Relaxed structures: amorphous Al68Si21Hf11 oxide

A learned potential made each cell by melting and quenching, and DFT then relaxed it at 0 K.

A cell of the glass, with its volume free (Al26Hf4O63Si8), relaxed in r2SCAN+rVV10:
101
Lattice="10.6657 0 0 0 10.6657 0 0 0 10.6657" pbc="T T T"
O 0.357 1.563 0.11
Al 2.002 2.386 0.176
O 5.852 2.387 0.181
O 3.389 1.126 0.283
O 3.525 6.813 0.291
Al 7.283 10.328 0.292
Hf 7.644 7.157 0.641
O 8.153 1.19 0.81
Si 4.808 1.345 1.077
Al 7.43 2.804 1.066
O 5.691 -0.001 1.239
O 9.116 3.377 1.294
O 2.346 3.551 1.413
Al 9.825 1.634 1.516
O 9.827 8.021 1.469
Al 4.093 6.957 1.879
O 7.645 9.28 1.902
O 5.96 7.311 2.106
O 8.105 5.875 2.221
O 4.663 5.274 2.253
O 4.063 8.844 2.324
O 4.539 2.142 2.407
Al 3.869 3.741 2.354
Al 5.88 9.184 2.442
O 6.728 3.64 2.467
O 9.839 0.163 2.617
O 0.487 2.151 2.629
Al 9.31 4.63 2.562
Al 9.232 9.2 2.674
O 0.366 5.1 2.787
Al 6.379 5.538 2.774
O 1.504 9.865 2.912
O 2.41 7.25 2.966
Al 1.345 3.588 3.06
Si 2.698 8.881 3.226
Al 0.699 0.66 3.668
O 2.949 3.916 3.791
Al 1.131 6.349 3.864
Al 7.192 2.918 4.032
O 8.858 3.626 3.978
O 7.3 1.157 4.103
O 10.45 7.358 4.242
O 5.901 9.567 4.181
O 6.41 5.599 4.499
O 8.907 9.279 4.516
O 2.106 1.236 4.556
O 3.174 9.113 4.804
Al 8.654 0.36 4.932
O 0.813 3.716 4.916
O 10.129 1.243 4.976
Al 9.973 2.981 5.216
O 4.627 1.232 5.309
Al 4.895 8.704 5.342
Al 6.094 0.349 5.403
O 6.193 3.263 5.383
Al 2.471 4.218 5.428
O 2.032 5.959 5.355
Si 10.02 8.364 5.422
Si 5.77 4.781 5.721
O 4.714 7.102 5.744
O 0.497 9.466 5.702
Si 3.126 1.436 5.751
O 4.187 4.796 6.205
Al 2.106 9.382 6.259
O 7.672 0.459 6.428
O 2.798 2.862 6.591
O 8.918 3.191 6.555
Al 3.284 6.509 6.562
O 5.501 9.697 6.671
O 9.51 7.711 6.775
O 2.763 0.242 6.858
O 6.709 4.958 7.149
O 2.513 8.03 7.232
Si 8.095 4.056 7.583
Al 7.973 1.049 8.063
O 2.616 5.592 8.093
Al 8.801 6.917 8.128
O 7.112 7.333 8.112
Al 3.27 3.926 8.156
O 4.842 1.533 8.32
O 8.968 5.182 8.277
O 9.632 1.095 8.496
O 7.406 2.809 8.511
O 4.753 7.088 8.494
Hf 5.865 8.878 8.517
Al 5.978 5.858 8.72
Hf 3.253 0.514 8.856
O 4.91 4.28 8.86
O 1.344 10.621 9.027
Al 5.714 2.76 9.099
O 7.067 0.008 9.16
O 2.467 2.74 9.21
Hf 2.851 7.408 9.275
O 3.964 9.37 9.253
Si 10.616 0.468 9.561
O 9.193 7.418 9.812
O 1.094 7.974 10.102
O 6.824 5.714 10.289
O 9.847 9.895 10.347
O 6.632 8.666 10.441
Si 10.317 8.33 10.604

A cell of the glass, with its volume free (Al26Hf4O63Si8), relaxed in r2SCAN+rVV10:
101
Lattice="10.5047 0 0 0 10.5047 0 0 0 10.5047" pbc="T T T"
O 8.529 8.201 0.041
Hf 2.792 1.133 0.143
O 8.884 1.456 0.228
O 7.305 4.076 0.223
O 2.256 8.948 0.161
O 3.601 2.857 0.301
Al 3.613 4.559 0.297
Si 10.132 0.485 0.402
O 6.2 1.298 0.452
O 0.953 1.308 0.787
Si 7.09 7.966 0.758
O 6.41 6.507 1.125
O 0.622 7.163 1.356
Al 10.432 5.277 1.491
O 3.95 7.786 1.562
Al 9.526 8.01 1.629
O 8.924 6.32 1.655
O 10.003 9.871 1.669
Al 7.72 5.055 1.761
Al 2.127 8.037 1.818
O 3.872 5.238 1.873
Al 5.44 1.214 2.045
O 3.786 0.508 2.063
O 7.636 8.556 2.185
O 9.092 4.144 2.512
O 1.298 4.548 2.476
Al 5.06 6.509 2.451
O 5.205 2.708 2.887
O 1.726 9.65 2.867
O 6.485 0.305 3.131
O 6.504 4.99 3.099
Al 2.783 5.373 3.295
Si 2.779 0.377 3.369
O 1.795 1.63 3.437
O 2.066 7 3.368
Si 10.48 9.948 3.363
O 9.985 8.348 3.477
Al 6.81 9.125 3.597
O 9.384 0.671 3.748
Al 1.307 3.249 3.688
O 5.644 7.852 3.754
Si 6.087 3.599 3.854
Al 0.513 7.074 4.139
O 7.52 2.798 4.214
O 4.293 5.987 4.162
Al 9.093 4.141 4.312
Al 7.621 0.958 4.403
O 2.612 4.085 4.567
O 10.16 5.618 4.65
O 3.623 0.199 4.72
O 10.38 2.98 4.652
O 0.595 10.183 4.977
Si 4.995 7.109 5.135
O 7.579 9.667 5.061
Al 10.319 1.35 5.346
O 5.446 3.755 5.369
O 6.122 1.283 5.796
O 0.828 7.461 5.822
Al 3.746 4.022 5.922
O 8.234 4.422 5.939
O 4.003 8.075 5.92
O 6.18 6.578 6.041
Al 4.444 0.893 6.082
O 8.62 1.304 6.133
Al 10.337 6.089 6.409
Al 0.735 9.106 6.378
Al 8.181 10.109 6.639
O 0.884 1.573 6.697
O 3.441 2.351 6.713
Hf 7.118 2.845 6.654
O 8.833 6.833 6.844
O 3.609 5.293 7.037
Al 7.405 5.801 6.977
O 9.673 9.356 7.075
Al 3.684 8.833 7.422
O 4.692 10.306 7.472
O 1.964 9.159 7.63
Si 2.025 2.031 7.682
O 0.43 5.122 7.663
O 6.663 4.365 7.885
O 7.384 9.56 8.109
Hf 8.891 8.007 8.539
O 6.984 1.868 8.587
Al 3.722 5.998 8.566
O 2.447 0.901 8.72
O 1.65 3.232 8.681
O 7.375 6.539 8.804
O 3.966 7.749 8.825
O 0.226 7.521 8.893
Hf 5.988 0.096 9.144
Si 0.992 4.669 9.088
Al 1.167 8.932 9.265
Al 6.571 5.147 9.485
O 10.361 10.053 9.61
O 4.849 5.248 9.72
O 2.399 5.42 9.672
O 4.251 10.32 10.062
Al 7.487 2.335 10.303
O 0.013 4.637 10.351
O 5.991 8.799 10.435
Al 4.093 8.602 10.477

A cell of the glass, with its volume free (Al26Hf4O63Si8), relaxed in r2SCAN+rVV10:
101
Lattice="10.8193 0 0 0 10.8193 0 0 0 10.8193" pbc="T T T"
Al 2.73 0.44 0.285
O 3.679 1.923 0.335
O 1.338 3.765 0.314
O 4.145 4.65 0.355
O 10.494 6.175 0.366
O 7.88 10.749 0.471
O 6.312 2.555 0.739
O 8.766 3.718 0.748
Si 7.181 3.898 0.74
Al 2.998 3.468 0.947
Al 3.701 6.348 0.866
O 10.576 1.764 1.199
Al 0.771 5.238 1.337
O 6.684 5 1.817
Si 8.383 10.049 1.816
O 10 9.951 1.842
O 2.126 0.455 2.039
Al 9.753 3.06 2.008
O 2.429 5.486 2.05
O 4.752 6.975 2.099
O 7.636 8.669 2.147
Al 0.295 0.392 2.202
O 10.751 4.344 2.614
O 3.125 3.07 2.697
Si 5.765 5.951 2.736
O 7.856 0.199 3.149
Al 3.042 1.426 3.357
O 8.805 2.856 3.424
Al 3.099 4.685 3.536
O 9.538 6.456 3.476
O 10.704 0.955 3.781
O 4.878 5.043 3.832
Al 7.329 8.343 3.805
O 6.685 6.687 3.878
O 4.566 0.859 4.126
Al 6.284 0.342 4.172
Al 8.857 1.288 4.27
Hf 9.417 4.644 4.376
O 6.002 9.39 4.41
O 0.505 8.173 4.497
Si 9.864 7.463 4.682
O 2.244 1.585 4.941
O 8.677 8.525 4.888
O 2.268 4.765 5.004
O 7.173 1.594 5.064
O 7.521 4.503 5.126
Al 6.044 5.621 5.262
O 3.058 8.503 5.265
Al 0.56 0.935 5.479
O 10.479 3.502 5.553
Al 4.757 8.778 5.567
Si 1.518 8.676 5.664
O 9.568 0.855 5.836
O 9.844 6.313 5.92
O 5.224 7.095 6.016
Al 6.885 3.033 6.129
O 1.306 10.236 6.06
Hf 3.821 1.069 6.314
Hf 1.406 3.776 6.458
O 5.617 4.419 6.486
O 4.913 10.135 6.725
O 5.384 2.17 6.834
O 0.852 7.898 6.994
O 3.188 3.017 7.138
O 0.847 1.729 7.204
O 8.012 3.046 7.541
Al 10.609 6.334 7.522
Si 4.619 3.657 7.554
Hf 9.348 1.331 7.738
O 0.99 5.132 7.732
Al 4.874 6.861 7.737
O 3.207 0.412 8.107
O 4.239 5.278 8.26
O 6.558 6.745 8.268
Al 0.196 8.941 8.301
O 10.521 10.581 8.278
O 7.966 0.22 8.373
Al 1.441 0.374 8.394
O 4.018 8.273 8.417
Al 4.595 10.07 8.652
O 9.348 5.411 8.828
O 10.149 7.582 8.888
Al 8.517 3.891 9.01
O 5.067 3.247 9.098
O 1.602 9.41 9.124
O 9.853 2.684 9.325
O 5.594 0.547 9.486
O 6.326 9.005 9.561
Si 6.631 7.429 9.73
Al 5.215 4.961 9.775
Al 2.881 8.469 9.799
Al 7.138 10.538 9.769
O 7.039 4.486 9.997
Si 9.498 6.563 10.019
O 1.419 1.098 10.056
Al 5.227 1.994 10.319
O 5.363 6.645 10.435
Al 0.34 2.418 10.475
O 8.068 7.166 10.463
O 3.659 9.922 10.476
O 2.52 7.137 10.76

A cell of the glass, with its volume free (Al26Hf5O65Si8), relaxed in r2SCAN+rVV10:
104
Lattice="10.6253 0 0 0 10.6253 0 0 0 10.6253" pbc="T T T"
Al 6.755 7.096 0.035
O 3.451 8.949 0.144
Si 7.278 9.975 0.203
O 0.429 9.568 0.256
O 9.227 4.005 0.434
O 5.186 6.433 0.357
O 4.859 3.769 0.69
O 9.662 7.251 0.745
Al 1.933 8.343 0.876
O 5.857 9.954 0.932
O 1.213 3.349 1.055
Al 1.825 5.045 1.117
Al 10.127 0.177 1.2
O 8.522 9.891 1.339
Hf 4.116 0.094 1.446
O 2.067 6.766 1.814
O 7.211 7.271 1.766
Si 8.559 3.75 1.928
O 7.161 4.532 1.882
Al 8.751 8.142 1.984
O 8.297 2.141 2.139
O 2.352 9.607 2.192
O 0.688 0.958 2.396
O 5.705 1.418 2.363
O 3.289 1.789 2.373
Al 1.675 2.434 2.424
Hf 4.76 3.28 2.599
O 2.848 4.499 2.578
Al 6.607 5.938 2.718
O 10.319 9.539 2.898
O 9.507 4.274 3.127
Si 7.105 1.665 3.204
Al 3.245 6.298 3.2
Si 1.192 10.187 3.172
O 5.033 5.385 3.265
O 4.001 7.789 3.707
O 8.515 8.212 3.763
O 7.665 0.359 3.91
O 6.596 3.02 4.016
O 1.177 3.079 3.957
Al 8.95 9.875 4.121
O 7.22 5.956 4.403
O 4.145 3.509 4.616
Al 10.2 3.555 4.57
Al 2.468 4.049 4.625
O 2.249 5.803 4.704
O 1.554 10.152 4.681
Al 7.685 7.47 5.112
O 3.818 0.9 5.244
O 9.519 2.131 5.22
Al 4.699 7.865 5.249
Hf 5.895 4.608 5.325
O 6.348 8.503 5.534
O 9.525 9.893 5.757
O 0.11 4.616 5.94
Al 1.159 6.147 6.062
O 4.732 6.223 6.071
Al 3.939 2.361 6.182
O 0.788 7.787 6.249
Al 9.93 0.912 6.308
O 2.419 3.312 6.293
Hf 2.688 10.397 6.316
O 4.173 8.981 6.521
O 8.613 7.391 6.579
O 5.389 3.206 6.691
Al 9.976 8.505 6.841
O 0.946 0.742 6.939
O 6.952 5.138 7.161
Al 5.938 9.253 7.245
Al 1.103 3.799 7.308
O 6.92 0.082 7.438
O 1.7 5.467 7.65
O 3.517 1.318 7.677
Al 4.994 6.413 7.823
O 9.338 0.904 7.965
Al 7.89 6.501 8.025
O 6.3 7.588 8.044
O 7.773 2.74 8.234
Al 6.245 3.562 8.186
Si 7.743 1.133 8.387
O 10.178 9.24 8.448
O 2.262 9.766 8.47
O 3.624 7.321 8.621
O 0.664 2.84 8.689
O 5.06 4.894 8.845
O 9.613 6.747 8.805
O 4.812 9.922 8.785
Hf 0.511 0.387 8.9
Si 4.414 1.004 8.99
O 5.555 2.088 9.086
Si 3.476 8.892 9.135
Al 1.888 6.103 9.238
O 7.63 5.843 9.783
Al 10.319 8.128 9.826
O 7.661 0.616 9.943
O 1.395 7.595 9.936
O 7.484 8.577 10.068
O 0.551 5.187 10.246
Al 0.096 3.193 10.333
O 2.969 5.208 10.338
Al 9.394 5.728 10.314
O 3.584 0.952 10.397
Si 4.593 5.05 10.423
O 10.354 1.396 10.551

A cell of the glass, with its volume free (Al26Hf4O63Si8), relaxed in r2SCAN+rVV10:
101
Lattice="10.4136 0 0 0 10.4136 0 0 0 10.4136" pbc="T T T"
Al 1.161 5.495 0.135
O 5.555 3.934 0.423
O 8.526 8.915 0.514
O 1.686 8.995 0.792
Al 6.708 5.675 0.877
O 10.402 0.615 0.966
O 0.743 4.077 1.136
O 5.374 9.006 1.141
O 6.506 1.356 1.2
Al 0.025 2.451 1.159
Al 9.296 7.513 1.226
Al 3.55 5.58 1.411
Hf 8.282 0.293 1.525
O 8.145 6.335 1.672
O 5.123 6.324 1.781
O 1.985 6.375 1.813
Al 6.098 2.945 1.874
O 8.943 2.156 2.205
O 7.227 4.243 2.175
O 3.187 4.282 2.537
Al 5.113 7.981 2.498
Hf 1.68 8.28 2.625
O 10.101 7.878 2.744
O 0.944 2.462 2.94
Al 1.346 4.384 2.927
O 7.621 9.514 2.952
Al 8.471 5.117 3.072
O 10.244 5.302 3.307
O 3.581 8.327 3.348
O 5.223 2.775 3.351
O 1.263 10.169 3.398
Si 0.869 1.184 3.932
Al 8.541 2.21 3.946
Al 4.125 4.015 4.041
O 7.114 1.254 4.112
O 5.869 8.186 4.208
Si 6.692 9.957 4.189
O 5.079 0.052 4.337
O 8.152 6.397 4.328
Al 9.915 6.94 4.375
O 8.48 3.788 4.619
O 5.188 5.312 4.59
O 9.744 1.068 4.662
O 1.358 7.373 4.665
O 2.107 4.438 4.757
Al 5.429 1.806 4.937
Al 4.155 8.975 4.96
O 1.86 1.608 5.2
O 4.054 2.874 5.438
Hf 6.456 6.47 5.373
O 9.739 8.533 5.436
O 7.43 9.655 5.646
O 2.573 9.556 5.681
O 10.273 5.632 5.965
Al 1.001 8.639 5.978
Al 9.199 10.153 5.964
Al 2.49 3.227 6.133
Hf 1.848 6.008 6.147
Al 8.9 4.545 6.171
O 3.673 7.296 6.162
Si 2.024 0.498 6.412
O 6.072 1.486 6.543
O 4.962 9.35 6.64
O 0.553 10.298 6.713
O 7.615 5.504 6.845
Al 6.458 10.322 7.059
O 2.89 4.697 7.19
O 1.168 2.804 7.264
O 6.017 7.188 7.298
O 3.097 1.047 7.438
O 1.138 7.552 7.423
Si 4.563 7.943 7.378
O 9.142 3.315 7.498
O 8.486 0.339 7.554
Si 0.195 3.463 8.357
O 5.243 4.592 8.358
Al 7.294 6.423 8.423
O 8.624 7.721 8.403
Al 8.547 1.893 8.584
Al 10.377 7.616 8.746
Al 3.558 4.484 8.793
O 0.627 4.913 8.874
O 4.085 8.105 8.881
O 6.523 9.648 8.879
O 6.835 2.429 8.996
Si 3.235 1.365 9.058
Al 8.451 9.433 9.151
O 10.371 9.384 9.225
O 3.128 2.918 9.321
Si 6.288 3.921 9.343
O 4.577 0.747 9.621
O 10.022 2.513 9.599
O 7.56 4.915 9.572
O 1.914 0.692 9.671
O 8.162 0.684 9.914
Al 6.26 0.909 9.894
O 6.416 6.963 9.942
Al 5.463 8.44 9.942
O 2.969 5.457 10.143
O 0.027 6.883 10.37
Si 0.905 10.1 10.369

A cell of the glass, with its volume free (Al26Hf4O63Si8), relaxed in r2SCAN+rVV10:
101
Lattice="10.5627 0 0 0 10.5627 0 0 0 10.5627" pbc="T T T"
O 0.522 1.753 0.049
O 8.114 1.724 0.328
Al 8.198 3.672 0.291
Si 6.605 1.064 0.431
O 7.776 7.841 0.383
Hf 2.249 9.985 0.409
Al 1.563 6.011 0.61
O 4.757 4.467 0.651
Si 0.6 3.197 0.816
Al 8.937 6.58 0.829
O 5.048 7.534 0.918
O 0.079 6.788 0.99
O 6.489 10.19 1.081
Al 6.455 8.509 1.348
O 9.713 3.74 1.362
Al 4.125 6.007 1.391
O 5.756 2.017 1.458
O 3.154 0.807 1.672
O 2.369 8.505 1.656
O 7.396 3.971 1.897
O 0.585 0.065 2.103
O 1.468 2.963 2.141
Al 5.646 3.903 2.14
O 2.49 5.568 2.068
O 8.567 6.191 2.515
Al 1.741 1.316 2.629
Al 4.58 1.372 2.587
O 5.274 5.565 2.779
O 9.264 8.622 2.828
Al 8.92 4.459 2.935
O 6.557 8.229 3.053
Si 10.005 10.039 3.1
O 8.872 0.669 3.308
O 4.5 3.032 3.272
Al 10.023 6.957 3.324
Si 2.482 8.251 3.263
O 10.531 5.181 3.552
Al 1.685 5.472 3.644
Al 5.436 7.011 3.706
O 1.226 7.273 3.676
O 3.796 7.482 3.736
O 2.413 9.646 3.977
O 4.832 0.489 4.08
O 2.447 1.609 4.185
Al 7.746 8.206 4.374
Al 3.266 3.117 4.519
O 8.484 3.859 4.544
O 0.007 9.814 4.571
O 2.608 4.651 4.845
Si 8.374 0.716 4.855
Al 3.223 0.113 5.03
O 7.081 1.755 4.969
O 9.197 7.315 5.03
O 7.442 9.891 5.139
O 6.466 7.095 5.166
Al 5.846 0.305 5.53
Si 7.373 3.318 5.534
O 6.035 4.226 5.534
O 9.433 1.092 5.991
Al 0.23 10.557 6.073
O 4.383 9.966 6.211
O 3.382 2.672 6.338
Al 6.142 5.82 6.302
O 1.874 0.546 6.361
O 1.445 7.08 6.478
O 4.402 5.899 6.621
Hf 10.151 7.074 6.789
Al 3.73 4.298 7.042
O 5.885 1.066 7.123
O 7.685 3.185 7.162
O 10.544 9.223 7.172
Al 2.96 6.774 7.273
Si 2.404 1.731 7.38
O 7.519 5.892 7.477
O 10.109 5.212 7.737
O 1.207 2.652 7.881
O 2.408 5.1 7.923
O 3.676 8.094 8.14
Al 6.252 2.408 8.233
O 4.862 3.64 8.229
Al 8.474 4.476 8.329
Hf 4.735 10.141 8.251
O 3.22 0.979 8.529
Al 0.897 4.264 8.48
O 9.315 7.846 8.636
O 6.291 8.864 8.6
Si 10.13 9.3 8.761
O 9.257 0.051 8.998
Hf 7.293 7.289 9.049
O 9.393 3.23 9.281
O 5.511 6.317 9.265
O 5.939 1.12 9.508
O 6.908 3.668 9.513
Al 5.384 4.601 9.617
O 0.842 9.283 9.733
Al 9.535 1.545 9.788
Al 4.235 7.658 9.806
O 8.411 5.485 10.077
O 3.93 9.478 10.119
O 1.143 4.397 10.332
O 3.031 6.509 10.396
